Relaxed point defects in TiMg11Zn4S16 (I-42m)

Each is one defect in a periodic cell, named by the atoms that it adds and removes. Nearby atoms may have rearranged, and its site needn't be the most stable one. Unless it was free, the lattice is the bulk crystal's, which may come from another functional.

One interstitial H atom (HMg11S16TiZn4, net moment 1 μB), relaxed in r2SCAN with the lattice free:
33
Lattice="5.6016 -5.6018 5.5761 -5.5942 -5.5929 5.5776 -22.3899 0.0163 -11.1522" pbc="T T T"
H -21.298 -1.07 -9.589
Mg -22.265 -2.553 -8.472
S -23.78 -4.004 -6.976
S -15.424 -1.351 -6.902
S -18.139 -4.229 -6.73
Mg -22.445 -5.49 -5.544
Ti -16.651 -5.717 -5.226
S -15.355 -3.962 -4.251
Mg -14.213 -5.704 -2.896
Mg -22.442 -8.373 -2.69
Mg -19.67 -5.529 -2.743
Mg -11.286 -2.758 -2.723
S -12.761 -4.189 -1.4
S -7.013 -4.168 -1.358
S -4.228 -1.359 -1.326
S -15.331 -7.037 -1.185
Zn -19.534 -8.244 -0.065
Mg -11.276 -5.525 0.032
Zn -13.963 -8.406 0.112
Mg -5.601 -5.58 0.065
S -1.618 -1.427 1.326
S -15.416 -9.695 1.439
S -12.673 -6.952 1.439
S -7.065 -6.96 1.423
S -4.221 -4.115 1.423
Mg -11.238 -8.3 2.832
Mg -8.393 -5.528 2.886
Mg -2.821 -5.497 2.853
S -4.184 -6.997 4.292
Zn -8.523 -8.436 5.511
Zn -2.781 -8.4 5.61
S -4.149 -9.76 6.955
S -1.421 -7.032 6.956
